Relaxed structures from a DFT study of Fe on Al's site in ScAl7N8 (Cm)

They can include metastable forms and reference structures, such as a clean host or a free molecule. Learned potentials proposed many of the starting structures, and made any amorphous part.

A periodic cell (Al27FeN32Sc4, charge -2, atomic moments summing to 2.9 μB), relaxed in r2SCAN:
64
Lattice="-5.0116 6.3218 5.4805 5.0116 6.3218 -5.4805 -5.0257 6.3218 -5.484" pbc="T T T"
Al 0.024 11.034 -8.187
N -0.66 9.484 -7.424
Al -2.529 9.479 -7.321
Al -2.456 12.639 -7.314
N -0.548 12.638 -7.305
Al -2.526 15.804 -7.331
Fe 0.221 6.584 -5.475
Sc 0.024 9.33 -5.488
Al -5.016 9.47 -5.464
N -3.082 9.483 -5.482
N 2.115 9.497 -5.492
N -2.938 12.636 -5.481
N -3.038 15.802 -5.475
Sc -5.013 12.641 -5.439
Al -4.976 15.806 -5.437
Al 2.525 7.897 -4.569
Al -2.447 11.041 -4.559
Al -2.454 14.218 -4.55
Al -2.56 7.875 -4.523
N -5.602 8.009 -4.469
N -5.612 10.954 -4.516
N -0.573 11.114 -4.53
N -5.606 14.329 -4.495
N -5.571 17.262 -4.457
N -0.757 7.897 -4.33
Al -5.003 11.04 -2.753
Al 0.031 11.058 -2.77
N -3.089 4.734 -2.705
Al 0.01 4.768 -2.735
N 1.929 4.756 -2.726
Al -5.012 7.92 -2.715
N -3.124 7.913 -2.676
Al -0.001 7.89 -2.694
N 1.922 7.883 -2.724
N -3.078 11.03 -2.748
Al -5.003 14.222 -2.701
N -3.071 14.237 -2.746
N -5.591 12.612 -1.981
N -0.6 12.637 -2.024
N -0.626 6.316 -1.877
N -5.664 9.485 -1.942
Al -2.479 12.628 -1.885
N -0.522 3.141 -1.829
Al -2.433 3.158 -1.833
Al -2.513 6.322 -1.824
Al -2.445 9.481 -1.813
N -0.53 9.504 -1.781
Al -7.46 12.633 -1.821
Al -4.992 6.303 0.022
N -3.038 6.324 0.027
N -2.951 9.483 0.011
Sc -5.04 9.557 0.008
N -8.065 12.644 -0.017
N -2.705 12.597 -0.025
Sc -0.144 12.634 -0.023
Al -2.464 4.724 0.938
Al -2.461 7.919 0.947
Al -7.49 11.111 0.939
N -5.588 7.819 0.953
Al -2.427 11.028 0.951
N -5.653 11.129 1.047
N -3.085 4.736 2.742
Al -4.972 7.887 2.714
N -3.078 7.894 2.748

A periodic cell (Al27FeN32Sc4, atomic moments summing to 4.6 μB), relaxed in r2SCAN:
64
Lattice="-5.0116 6.3218 5.4805 5.0116 6.3218 -5.4805 -5.0257 6.3218 -5.484" pbc="T T T"
Al 0.022 11.044 -8.207
N -0.638 9.48 -7.42
Al -2.521 9.478 -7.324
Al -2.447 12.642 -7.306
N -0.533 12.642 -7.306
Fe 0.04 6.321 -5.464
N 2.072 6.319 -5.464
Al -4.99 9.478 -5.458
N -3.04 9.482 -5.469
Sc -0.016 9.473 -5.482
N 2.058 9.475 -5.482
Sc -5.032 12.642 -5.475
N -2.957 12.644 -5.483
Al -4.99 15.806 -5.459
N -3.04 15.803 -5.47
N -0.619 7.834 -4.454
Al -2.5 7.884 -4.535
Al 2.563 7.925 -4.528
N -5.595 7.999 -4.486
N -5.613 10.96 -4.507
Al -2.47 11.075 -4.543
N -0.589 11.152 -4.502
Al -2.469 14.211 -4.541
N -5.612 14.324 -4.507
N -5.594 17.284 -4.486
Al -4.993 11.034 -2.752
Al -4.993 14.25 -2.752
N -3.084 4.727 -2.717
Al 0.031 4.756 -2.71
N 1.937 4.753 -2.722
Al -4.989 7.919 -2.727
N -3.084 7.914 -2.716
Al 0.031 7.884 -2.711
N 1.938 7.887 -2.721
N -3.083 11.047 -2.73
Al 0.028 11.077 -2.743
N -3.082 14.236 -2.729
N -0.622 12.642 -1.958
N -0.627 6.32 -1.927
N -5.65 9.482 -1.939
N -5.567 12.642 -1.904
Al -2.502 12.641 -1.858
Al -2.442 3.157 -1.825
N -0.525 3.151 -1.819
Al -2.512 6.321 -1.836
Al -7.532 9.485 -1.845
Al -2.441 9.484 -1.824
N -0.525 9.488 -1.819
Al -7.474 12.642 -1.836
Al -4.986 6.32 0.023
N -3.034 6.32 0.017
Sc -5.028 9.49 -0.002
N -2.954 9.486 0
N -7.986 12.642 -0.008
Sc -0.032 12.642 -0.007
Al -2.469 4.723 0.94
Al -2.468 7.916 0.94
Al -7.511 11.078 0.945
N -5.599 7.81 0.978
Al -2.447 11.036 0.953
N -5.63 11.129 1.026
Al -4.982 7.885 2.738
N -3.079 4.749 2.75
N -3.078 7.892 2.751

A periodic cell (Al27FeN32Sc4, charge +2, atomic moments summing to 0.9 μB), relaxed in r2SCAN:
64
Lattice="-5.0116 6.3218 5.4805 5.0116 6.3218 -5.4805 -5.0257 6.3218 -5.484" pbc="T T T"
Al 0.017 11.056 -8.22
N -0.626 9.499 -7.406
Al -2.513 9.479 -7.324
Al -2.429 12.642 -7.303
N -0.52 12.642 -7.307
Fe 0.019 6.32 -5.468
N 1.87 6.32 -5.467
Al -4.993 9.484 -5.459
N -3.02 9.473 -5.464
Sc -0.023 9.466 -5.479
N 2.043 9.491 -5.488
N -2.962 12.643 -5.488
Al -4.993 15.8 -5.461
N -3.022 15.812 -5.464
N -0.569 7.681 -4.508
Al -2.53 7.872 -4.546
N -5.625 7.987 -4.509
Al 2.537 7.955 -4.527
N -5.609 10.97 -4.48
Al -2.464 11.082 -4.546
N -0.576 11.143 -4.5
Al -2.466 14.204 -4.546
N -5.609 14.314 -4.482
N -5.624 17.298 -4.51
N -3.075 4.728 -2.74
Al 0.065 4.772 -2.686
N 1.948 4.753 -2.724
Al -4.995 7.906 -2.739
N -3.076 7.912 -2.74
Al 0.065 7.868 -2.687
N 1.948 7.887 -2.724
Al -4.968 10.991 -2.739
N -3.08 11.041 -2.732
Al 0.027 11.081 -2.734
N -3.079 14.243 -2.732
Al -4.967 14.292 -2.741
N -0.635 6.32 -1.948
N -5.639 9.463 -1.925
Al -2.53 12.642 -1.892
N -0.655 12.642 -1.931
Al -2.443 3.167 -1.83
N -0.522 3.17 -1.838
Al -2.525 6.32 -1.843
Al -7.526 9.484 -1.843
Al -2.444 9.474 -1.831
N -0.523 9.469 -1.84
Al -7.49 12.643 -1.822
N -5.499 12.642 -1.757
Al -4.974 6.321 0.022
N -3.022 6.32 0.013
Sc -0.012 6.319 0.006
Sc -5.033 9.497 0.001
N -2.968 9.471 -0.007
N -7.977 12.642 -0.011
Sc 0 12.642 -0.011
Al -2.473 4.732 0.944
Al -2.472 7.907 0.945
Al -7.541 11.09 0.934
N -5.589 7.821 0.98
Al -2.472 11.008 0.954
N -5.581 11.28 0.973
Al -4.985 7.881 2.746
N -3.064 4.761 2.765
N -3.064 7.881 2.765

A periodic cell (Al27FeN32Sc4, charge +2, atomic moments summing to 2.8 μB), relaxed in r2SCAN:
64
Lattice="-5.0116 6.3218 5.4805 5.0116 6.3218 -5.4805 -5.0257 6.3218 -5.484" pbc="T T T"
Al 0.017 11.06 -8.214
N -0.627 9.493 -7.418
Al -2.513 9.472 -7.324
Al -2.433 12.642 -7.295
N -0.526 12.642 -7.306
Fe 0.004 6.32 -5.48
Al -4.995 9.471 -5.463
N -3.015 9.46 -5.461
Sc -0.028 9.471 -5.489
N 2.036 9.483 -5.488
Sc -5.033 12.642 -5.456
N -2.957 12.642 -5.48
Al -4.994 15.814 -5.463
N -3.015 15.824 -5.461
N -0.565 7.702 -4.466
Al -2.525 7.867 -4.531
N -5.627 7.973 -4.507
Al 2.537 7.964 -4.513
N -5.615 10.95 -4.5
Al -2.462 11.075 -4.549
N -0.578 11.143 -4.501
Al -2.462 14.21 -4.549
N -5.615 14.334 -4.5
N -5.627 17.311 -4.507
Al -4.966 10.995 -2.766
Al -4.966 14.289 -2.766
N -3.077 4.732 -2.732
Al 0.056 4.775 -2.66
N 1.943 4.752 -2.717
Al -4.995 7.902 -2.733
N -3.077 7.909 -2.732
Al 0.057 7.864 -2.66
N 1.943 7.888 -2.716
N -3.077 11.037 -2.74
Al 0.025 11.08 -2.738
N -3.078 14.247 -2.741
N -0.632 6.32 -1.912
N -5.638 9.469 -1.937
Al -2.534 12.642 -1.909
N -0.656 12.642 -1.933
Al -2.445 3.163 -1.83
N -0.523 3.164 -1.836
Al -2.519 6.32 -1.829
Al -7.524 9.49 -1.843
Al -2.445 9.477 -1.83
N -0.523 9.475 -1.836
Al -7.479 12.642 -1.836
N -5.498 12.642 -1.838
Al -4.976 6.32 0.021
N -3.03 6.32 0.017
Sc -5.039 9.491 -0.008
N -2.975 9.479 -0.007
Sc -10.017 12.642 -0.023
N -7.951 12.642 -0.013
N -3.128 12.642 -0.007
Al -2.476 4.731 0.939
Al -2.476 7.909 0.939
Al -7.536 11.095 0.95
N -5.589 7.818 0.979
Al -2.474 10.999 0.967
N -5.576 11.26 1.015
Al -4.986 7.882 2.742
N -3.067 4.76 2.761
N -3.067 7.88 2.761

A periodic cell (Al27FeN32Sc4, charge -1, atomic moments summing to 3.7 μB), relaxed in r2SCAN:
64
Lattice="-5.0116 6.3218 5.4805 5.0116 6.3218 -5.4805 -5.0257 6.3218 -5.484" pbc="T T T"
Al 0.023 11.025 -8.206
N -0.639 9.457 -7.429
Al -2.518 9.482 -7.331
Al -2.44 12.634 -7.3
Al -2.547 15.82 -7.321
N -0.558 12.507 -7.221
Sc -5.027 6.349 -5.459
N -2.943 6.326 -5.487
Al 0.027 6.319 -5.468
N 1.973 6.317 -5.468
Al -4.987 9.497 -5.476
N -3.03 9.488 -5.472
Sc -0.029 9.496 -5.488
N 2.039 9.503 -5.492
N -2.968 12.645 -5.471
N -3.055 15.805 -5.453
Al -4.999 15.815 -5.447
N -5.654 8.031 -4.597
N -0.562 7.811 -4.512
Al -2.455 7.887 -4.53
Al 2.534 7.929 -4.544
N -5.607 10.984 -4.507
Al -2.475 11.08 -4.53
N -0.6 11.148 -4.457
Al -2.471 14.211 -4.539
N -5.61 14.321 -4.496
N -5.612 17.297 -4.485
Al 0.035 4.756 -2.753
N -3.075 4.726 -2.732
N 1.937 4.749 -2.731
Fe -5.022 7.896 -2.694
N -2.932 7.908 -2.727
Al 0.015 7.884 -2.737
N 1.932 7.887 -2.719
Al -4.994 11.061 -2.742
N -3.083 11.05 -2.718
Al 0.024 11.089 -2.713
Al -4.985 14.239 -2.741
N -3.076 14.238 -2.724
N -0.606 6.305 -1.944
N -5.719 9.598 -1.912
N -0.627 12.652 -1.924
Al -2.439 3.167 -1.828
N -0.525 3.172 -1.846
Al -2.495 6.324 -1.849
Al -2.428 9.469 -1.83
N -0.502 9.492 -1.81
Al -7.459 12.648 -1.83
Al -2.507 12.643 -1.835
N -5.544 12.663 -1.836
Al -4.987 6.3 0.045
N -3.027 6.324 0.017
Sc -0.007 6.33 -0.01
Sc -5.023 9.474 -0.039
N -2.942 9.485 -0.005
Al -2.466 4.731 0.944
Al -2.466 7.92 0.938
Al -2.466 11.049 0.941
Al -7.474 11.079 0.937
N -5.604 7.803 0.987
N -5.594 11.151 0.972
N -3.091 4.774 2.749
Al -4.99 7.887 2.746
N -3.08 7.891 2.751

A periodic cell (Al27FeN32Sc4, charge +1, atomic moments summing to 3.7 μB), relaxed in r2SCAN:
64
Lattice="-5.0116 6.3218 5.4805 5.0116 6.3218 -5.4805 -5.0257 6.3218 -5.484" pbc="T T T"
Sc -0.025 12.655 -10.946
Al 0.036 11.022 -8.221
N -0.631 9.477 -7.419
Al -2.512 9.482 -7.329
Al -2.466 12.64 -7.299
N -0.532 12.621 -7.269
Al -2.589 15.802 -7.331
Al 0.038 6.317 -5.457
N 2.003 6.334 -5.457
Al -4.961 9.543 -5.481
N -3.029 9.488 -5.468
Sc -0.014 9.494 -5.483
N 2.065 9.487 -5.477
N -2.959 12.647 -5.479
Al -4.989 15.807 -5.451
N -3.028 15.805 -5.469
Al -2.454 7.885 -4.571
N -0.581 7.806 -4.506
Al 2.494 7.934 -4.516
N -5.607 8.074 -4.461
N -5.607 10.991 -4.509
Al -2.466 11.085 -4.538
N -0.59 11.16 -4.477
Al -2.472 14.207 -4.531
N -5.612 14.328 -4.491
N -5.605 17.3 -4.498
Al -4.975 11.075 -2.774
N -3.077 4.717 -2.728
Al 0.031 4.753 -2.742
N 1.942 4.754 -2.724
Fe -4.996 7.918 -2.738
N -3.054 7.897 -2.75
Al 0.009 7.874 -2.739
N 1.917 7.88 -2.715
N -3.079 11.047 -2.721
Al 0.025 11.087 -2.724
Al -4.985 14.238 -2.736
N -3.078 14.234 -2.722
N -5.694 9.473 -2.008
N -0.635 6.312 -1.948
N -0.619 12.648 -1.916
Al -2.438 3.153 -1.823
N -0.519 3.158 -1.818
Al -2.511 6.294 -1.837
Al -2.43 9.497 -1.818
N -0.52 9.478 -1.821
Al -7.464 12.642 -1.829
N -5.542 12.629 -1.821
Al -2.504 12.648 -1.838
N -3.033 6.324 0.014
Sc -0.008 6.346 -0.011
Sc -5.042 9.466 -0.021
N -2.969 9.484 -0.007
N -7.981 12.641 -0.006
Al -4.974 6.319 0.059
Al -2.465 4.735 0.942
Al -2.467 7.92 0.945
Al -2.468 11.047 0.944
Al -7.479 11.079 0.941
N -5.596 7.816 1
N -5.589 11.142 0.972
N -3.079 4.757 2.753
Al -4.972 7.886 2.756
N -3.068 7.888 2.758

A periodic cell (Al27FeN32Sc4, charge +3, atomic moments summing to 1.8 μB), relaxed in r2SCAN:
64
Lattice="-5.0116 6.3218 5.4805 5.0116 6.3218 -5.4805 -5.0257 6.3218 -5.484" pbc="T T T"
Al 0.054 10.987 -8.274
N -0.634 9.5 -7.416
N -0.509 12.727 -7.357
Al -2.517 9.484 -7.334
Al -2.524 12.654 -7.319
Al -2.622 15.788 -7.335
N 2.011 6.334 -5.455
N -3.034 9.489 -5.465
Sc -0.003 9.484 -5.484
N 2.089 9.467 -5.466
Al -4.944 9.559 -5.481
N -2.937 12.648 -5.498
Al -4.985 15.795 -5.466
N -3.006 15.802 -5.483
Al 0.032 6.316 -5.447
Al -2.471 7.883 -4.622
N -0.614 7.807 -4.493
Al 2.453 7.913 -4.511
N -5.604 10.974 -4.49
Al -2.45 11.087 -4.548
N -0.573 11.167 -4.508
Al -2.467 14.21 -4.528
N -5.599 14.321 -4.492
N -5.607 17.288 -4.521
N -5.582 8.043 -4.366
Al -4.939 11.112 -2.78
N -3.08 4.709 -2.727
Al 0.021 4.756 -2.732
N 1.942 4.764 -2.72
Fe -4.994 7.915 -2.732
N -3.19 7.917 -2.732
Al -0.008 7.88 -2.737
N 1.898 7.885 -2.721
N -3.065 11.059 -2.729
Al 0.031 11.084 -2.737
Al -4.983 14.241 -2.732
N -3.079 14.235 -2.726
N -5.614 9.394 -2.047
N -0.666 6.327 -1.944
N -0.611 12.642 -1.93
Al -2.43 3.137 -1.82
N -0.513 3.152 -1.799
Al -2.524 6.248 -1.803
N -0.539 9.476 -1.834
Al -2.432 9.553 -1.783
Al -7.464 12.64 -1.828
N -5.539 12.621 -1.81
Al -2.496 12.661 -1.841
N -3.032 6.32 0.023
Sc -0.005 6.342 -0.007
Sc -5.039 9.479 0.008
N -2.976 9.484 0.004
N -8 12.634 -0.004
Sc -0.024 12.634 -0.005
Al -4.948 6.35 0.099
Al -2.472 11.046 0.948
Al -7.478 11.079 0.938
Al -2.462 4.724 0.952
N -5.591 7.832 1.005
Al -2.457 7.923 0.954
N -5.592 11.146 0.985
N -3.06 4.741 2.76
Al -4.958 7.888 2.762
N -3.057 7.886 2.761

A periodic cell (Al27FeN32Sc4, charge -3, atomic moments summing to 2.2 μB), relaxed in r2SCAN:
64
Lattice="-5.0116 6.3218 5.4805 5.0116 6.3218 -5.4805 -5.0257 6.3218 -5.484" pbc="T T T"
Al 0.018 10.995 -8.227
N -0.647 9.433 -7.439
Al -2.522 9.489 -7.341
Al -2.455 12.631 -7.308
Al -2.57 15.822 -7.329
N -0.632 12.38 -7.25
N 1.973 6.322 -5.458
N -3.018 9.502 -5.484
Sc -0.022 9.545 -5.501
N 2.047 9.501 -5.477
N -3.004 12.661 -5.475
Al -5.027 15.815 -5.467
N -3.09 15.799 -5.456
Sc -5.009 6.358 -5.408
Al -4.986 9.473 -5.433
N -0.54 7.826 -4.557
Al -2.429 7.895 -4.568
N -5.63 8.013 -4.554
Al 2.572 7.929 -4.515
N -5.589 10.99 -4.522
Al -2.462 11.109 -4.542
N -0.592 11.205 -4.484
Al -2.485 14.216 -4.532
N -5.602 14.316 -4.496
N -5.614 17.287 -4.492
Al 0.014 4.737 -2.78
N -2.842 7.916 -2.79
Al -0.022 7.885 -2.76
Al -4.992 11.074 -2.754
N -3.076 4.714 -2.74
N 1.907 4.739 -2.739
N 1.896 7.883 -2.72
N -3.078 11.07 -2.724
Al 0 11.112 -2.73
Al -4.985 14.231 -2.744
N -3.087 14.242 -2.701
Fe -4.882 7.91 -2.292
N -0.625 6.294 -1.975
N -5.803 9.699 -1.962
Al -2.541 6.352 -1.859
N -0.625 12.651 -1.88
Al -2.433 3.17 -1.814
N -0.525 3.173 -1.813
Al -2.474 9.449 -1.831
N -0.517 9.502 -1.831
Al -7.458 12.637 -1.84
Al -2.5 12.648 -1.817
N -5.545 12.674 -1.85
Sc -4.981 9.322 -0.162
Al -4.962 6.435 -0.062
N -2.958 6.302 0.037
Sc -0.042 6.328 -0.039
N -2.869 9.498 0.019
N -7.932 12.641 -0.019
Al -4.985 12.615 0.005
Al -2.46 7.92 0.936
Al -7.444 11.057 0.917
N -5.581 11.123 0.947
Al -2.469 11.051 0.947
Al -2.449 4.724 0.959
N -5.654 7.792 1.078
N -3.126 4.789 2.74
Al -5 7.886 2.776
N -3.084 7.889 2.758

A periodic cell (Al27FeN32Sc4, charge -3, atomic moments summing to 3.4 μB), relaxed in r2SCAN:
64
Lattice="-5.0116 6.3218 5.4805 5.0116 6.3218 -5.4805 -5.0257 6.3218 -5.484" pbc="T T T"
Al 0.032 11.003 -8.223
N -0.621 9.415 -7.467
Al -2.498 9.473 -7.348
N -0.553 12.455 -7.263
Al -2.41 12.637 -7.322
Al -2.555 15.84 -7.341
N -2.954 6.314 -5.474
N 1.966 6.315 -5.46
Al -4.998 9.468 -5.456
N -3.016 9.485 -5.477
Sc -0.049 9.489 -5.515
N 2.011 9.486 -5.491
N -2.906 12.649 -5.509
Al -5.016 15.822 -5.468
N -3.068 15.795 -5.459
Al 0.015 6.302 -5.447
Sc -5.035 6.359 -5.433
Sc -4.991 12.653 -5.383
N -5.646 8.012 -4.565
N -5.672 10.934 -4.559
N -0.56 7.811 -4.504
Al -2.452 7.874 -4.527
Al 2.555 7.93 -4.531
Al -2.462 11.097 -4.532
N -0.587 11.158 -4.481
Al -2.462 14.197 -4.535
N -5.666 14.376 -4.527
N -5.611 17.297 -4.495
Al -4.98 11.191 -2.82
Al -4.961 14.147 -2.807
N -3.06 4.705 -2.732
N 1.939 4.743 -2.735
Al 0.036 4.751 -2.742
N -2.886 7.873 -2.736
Al -0.001 7.869 -2.719
N 1.92 7.89 -2.725
N -3.048 11.036 -2.712
Al -0.005 11.094 -2.727
N -3.043 14.248 -2.709
Fe -4.925 8.05 -2.462
N -5.771 9.76 -1.957
N -0.584 6.29 -1.919
N -0.63 12.648 -1.909
Al -2.428 3.16 -1.814
N -0.516 3.165 -1.83
Al -2.47 6.305 -1.842
Al -2.466 9.44 -1.822
N -0.515 9.496 -1.82
Al -7.476 12.642 -1.818
Al -2.506 12.64 -1.833
N -5.591 12.694 -1.766
Sc -5.013 9.419 -0.129
Al -5.011 6.346 -0.014
N -3.04 6.322 0.014
N -2.929 9.502 0.01
Al -2.497 4.725 0.934
Al -2.49 7.927 0.931
Al -2.466 11.046 0.943
Al -7.457 11.06 0.934
N -5.608 7.802 1.017
N -5.588 11.128 0.98
N -3.134 4.792 2.739
Al -5.001 7.885 2.755
N -3.095 7.885 2.757

A periodic cell (Al27FeN32Sc4, charge -2, atomic moments summing to 2.9 μB), relaxed in r2SCAN:
64
Lattice="-5.0116 6.3218 5.4805 5.0116 6.3218 -5.4805 -5.0257 6.3218 -5.484" pbc="T T T"
Al 0.02 11.086 -8.219
N -0.639 9.471 -7.447
Al -2.515 9.488 -7.332
Al -2.422 12.648 -7.296
N -0.564 12.511 -7.185
Al -0.007 6.314 -5.475
N 1.931 6.312 -5.467
Al -5.009 9.507 -5.486
N -3.037 9.488 -5.467
Sc -0.075 9.513 -5.494
N 1.981 9.527 -5.505
N -2.971 12.645 -5.459
N -3.041 15.794 -5.455
Sc -4.978 6.383 -5.356
Al -4.987 15.821 -5.443
Al 2.458 7.937 -4.553
N -0.577 7.813 -4.515
Al -2.497 7.864 -4.499
N -5.613 10.996 -4.51
Al -2.479 11.082 -4.515
Al -2.466 14.206 -4.529
N -5.61 14.323 -4.498
N -5.629 17.28 -4.492
N -0.608 11.157 -4.429
Fe -4.829 7.773 -2.992
Al 0.037 4.756 -2.758
N -3.066 4.727 -2.734
N 1.935 4.756 -2.725
N -2.84 7.928 -2.664
Al -0.013 7.886 -2.733
N 1.902 7.882 -2.715
Al -4.996 11.034 -2.739
N -3.078 11.057 -2.707
Al 0.031 11.101 -2.687
Al -4.985 14.245 -2.742
N -3.075 14.238 -2.716
N -0.534 3.183 -1.854
N -0.605 6.294 -1.937
Al -7.516 9.475 -1.856
N -5.684 9.549 -1.934
N -5.539 12.66 -1.855
N -0.614 12.656 -1.886
Al -2.452 3.171 -1.823
Al -2.495 6.317 -1.828
Al -2.411 9.495 -1.8
N -0.494 9.501 -1.796
Al -7.449 12.637 -1.841
Al -2.492 12.649 -1.813
Sc -5.033 9.448 -0.066
N -3.031 6.326 0.033
Sc -0.003 6.333 -0.007
N -2.95 9.49 0.01
N -7.894 12.624 -0.029
Al -4.996 6.304 0.052
N -0.754 1.765 0.811
Al -2.475 4.727 0.944
Al -2.467 7.926 0.943
Al -7.461 11.07 0.934
Al -2.474 11.059 0.943
N -5.605 7.8 1.008
N -5.585 11.134 0.969
N -3.082 4.761 2.748
Al -4.995 7.881 2.768
N -3.08 7.892 2.756

A periodic cell (Al27FeN32Sc4, atomic moments summing to 4.6 μB), relaxed in r2SCAN:
64
Lattice="-5.0116 6.3218 5.4805 5.0116 6.3218 -5.4805 -5.0257 6.3218 -5.484" pbc="T T T"
Al 0.022 11.027 -8.215
N -0.64 9.47 -7.423
Al -2.52 9.482 -7.329
Al -2.457 12.635 -7.303
N -0.551 12.572 -7.264
Al -2.545 15.812 -7.323
N -2.955 6.325 -5.484
Al 0.028 6.321 -5.461
N 1.978 6.322 -5.466
Sc 5.007 6.325 -5.476
Al -4.987 9.502 -5.472
N -3.037 9.485 -5.469
Sc -0.017 9.491 -5.488
N 2.054 9.491 -5.484
N -2.963 12.645 -5.478
Al -4.992 15.808 -5.451
N -3.04 15.807 -5.462
Al -2.455 7.89 -4.55
N -0.575 7.812 -4.501
Al 2.525 7.921 -4.539
N -5.632 8.014 -4.544
N -5.607 10.977 -4.5
Al -2.473 11.08 -4.536
N -0.595 11.152 -4.478
Al -2.473 14.21 -4.538
N -5.61 14.32 -4.495
N -5.61 17.293 -4.493
N -3.081 4.727 -2.727
Al 0.028 4.759 -2.741
N 1.933 4.752 -2.727
Fe -4.991 7.915 -2.728
N -3.008 7.922 -2.728
Al 0.024 7.884 -2.734
N 1.936 7.887 -2.721
Al -4.986 11.066 -2.744
N -3.08 11.052 -2.722
Al 0.028 11.085 -2.727
Al -4.988 14.241 -2.737
N -3.079 14.239 -2.725
N -0.623 6.318 -1.942
N -5.677 9.537 -1.931
N -0.627 12.646 -1.933
Al -2.441 3.162 -1.826
N -0.525 3.166 -1.832
Al -2.505 6.314 -1.839
Al -2.425 9.495 -1.82
N -0.511 9.487 -1.817
Al -7.46 12.647 -1.829
Al -2.509 12.648 -1.84
N -5.543 12.651 -1.828
Al -4.985 6.312 0.042
N -3.032 6.323 0.015
Sc -0.007 6.329 -0.004
Sc -5.025 9.481 -0.008
N -2.949 9.486 -0.002
Al -2.465 4.729 0.944
Al -2.466 7.919 0.942
Al -7.48 11.08 0.941
Al -2.467 11.051 0.944
N -5.603 7.809 0.988
N -5.598 11.156 0.981
Al -4.985 7.886 2.747
N -3.079 4.763 2.754
N -3.077 7.889 2.754

A periodic cell (Al27FeN32Sc4, charge +2, atomic moments summing to 0.9 μB), relaxed in r2SCAN:
64
Lattice="-5.0116 6.3218 5.4805 5.0116 6.3218 -5.4805 -5.0257 6.3218 -5.484" pbc="T T T"
Al 0.046 11.007 -8.258
N -0.633 9.497 -7.417
Al -2.516 9.485 -7.328
Al -2.492 12.654 -7.318
N -0.497 12.705 -7.341
Al -2.591 15.79 -7.337
N 2.001 6.332 -5.456
Sc 4.991 6.324 -5.473
Al -4.952 9.541 -5.47
N -3.032 9.488 -5.464
Sc -0.009 9.483 -5.481
N 2.077 9.471 -5.469
N -2.937 12.649 -5.497
Al -4.986 15.798 -5.465
N -3.015 15.803 -5.482
Al 0.03 6.318 -5.45
Al -2.479 7.88 -4.59
N -0.612 7.804 -4.492
Al 2.482 7.915 -4.515
N -5.604 10.98 -4.495
Al -2.455 11.087 -4.544
N -0.577 11.167 -4.503
Al -2.468 14.211 -4.53
N -5.601 14.32 -4.495
N -5.605 17.29 -4.515
N -5.597 8.045 -4.392
Al -4.949 11.093 -2.773
N -3.079 4.714 -2.728
Al 0.023 4.756 -2.733
N 1.943 4.764 -2.719
Fe -5.004 7.92 -2.733
N -3.164 7.913 -2.731
Al 0.001 7.879 -2.737
N 1.906 7.883 -2.721
N -3.066 11.055 -2.726
Al 0.028 11.084 -2.733
Al -4.985 14.242 -2.734
N -3.079 14.236 -2.725
N -5.636 9.419 -2.036
N -0.66 6.325 -1.946
N -0.614 12.645 -1.924
Al -2.434 3.145 -1.819
N -0.515 3.155 -1.802
Al -2.526 6.273 -1.816
Al -2.442 9.522 -1.797
N -0.538 9.475 -1.832
Al -7.464 12.64 -1.828
N -5.54 12.625 -1.815
Al -2.5 12.655 -1.84
N -3.032 6.322 0.021
Sc -0.003 6.337 -0.011
Sc -5.035 9.476 -0.009
N -2.971 9.485 0.004
N -7.994 12.634 -0.005
Al -4.957 6.344 0.077
Al -2.463 4.725 0.948
Al -2.47 11.047 0.946
Al -7.478 11.076 0.938
N -5.592 7.83 1.002
Al -2.459 7.921 0.951
N -5.591 11.142 0.981
N -3.066 4.745 2.758
Al -4.964 7.888 2.76
N -3.061 7.888 2.76

A periodic cell (Al27FeN32Sc4, charge +2, atomic moments summing to 2.8 μB), relaxed in r2SCAN:
64
Lattice="-5.0116 6.3218 5.4805 5.0116 6.3218 -5.4805 -5.0257 6.3218 -5.484" pbc="T T T"
Al 0.046 10.993 -8.244
N -0.635 9.48 -7.414
Al -2.517 9.482 -7.33
Al -2.481 12.645 -7.313
N -0.488 12.644 -7.306
Al -2.588 15.797 -7.345
Al 0.032 6.319 -5.45
N 2.008 6.34 -5.453
Sc 4.989 6.329 -5.463
N -3.035 9.49 -5.463
Sc -0.012 9.485 -5.481
N 2.073 9.482 -5.473
Al -4.961 9.558 -5.478
N -2.935 12.649 -5.494
Al -4.986 15.802 -5.463
N -3.008 15.803 -5.487
Al -2.48 7.883 -4.598
N -0.615 7.805 -4.49
Al 2.484 7.932 -4.517
N -5.603 11.003 -4.509
Al -2.455 11.086 -4.542
N -0.58 11.159 -4.487
Al -2.462 14.21 -4.532
N -5.601 14.325 -4.495
N -5.605 17.291 -4.508
N -5.595 8.078 -4.415
Al -4.961 11.104 -2.783
N -3.078 4.704 -2.731
Al 0.022 4.755 -2.74
N 1.942 4.763 -2.719
Fe -5.007 7.901 -2.725
N -3.152 7.891 -2.716
Al 0.005 7.875 -2.737
N 1.916 7.882 -2.721
N -3.074 11.057 -2.726
Al 0.028 11.085 -2.725
Al -4.986 14.238 -2.735
N -3.079 14.232 -2.728
N -5.634 9.452 -2.052
N -0.663 6.322 -1.952
N -0.613 12.646 -1.918
Al -2.434 3.142 -1.823
N -0.517 3.157 -1.808
Al -2.53 6.258 -1.81
Al -2.442 9.532 -1.793
N -0.54 9.472 -1.831
Al -7.465 12.642 -1.828
N -5.541 12.629 -1.813
Al -2.499 12.656 -1.84
N -3.032 6.322 0.025
Sc 0.002 6.352 -0.022
Sc -5.041 9.47 -0.016
N -2.975 9.485 0.003
N -7.996 12.635 -0.004
Al -4.958 6.326 0.08
Al -2.46 4.734 0.947
Al -2.471 11.047 0.948
Al -7.478 11.077 0.938
N -5.587 7.822 0.999
Al -2.46 7.921 0.951
N -5.589 11.142 0.974
N -3.069 4.748 2.757
Al -4.966 7.889 2.759
N -3.064 7.888 2.76
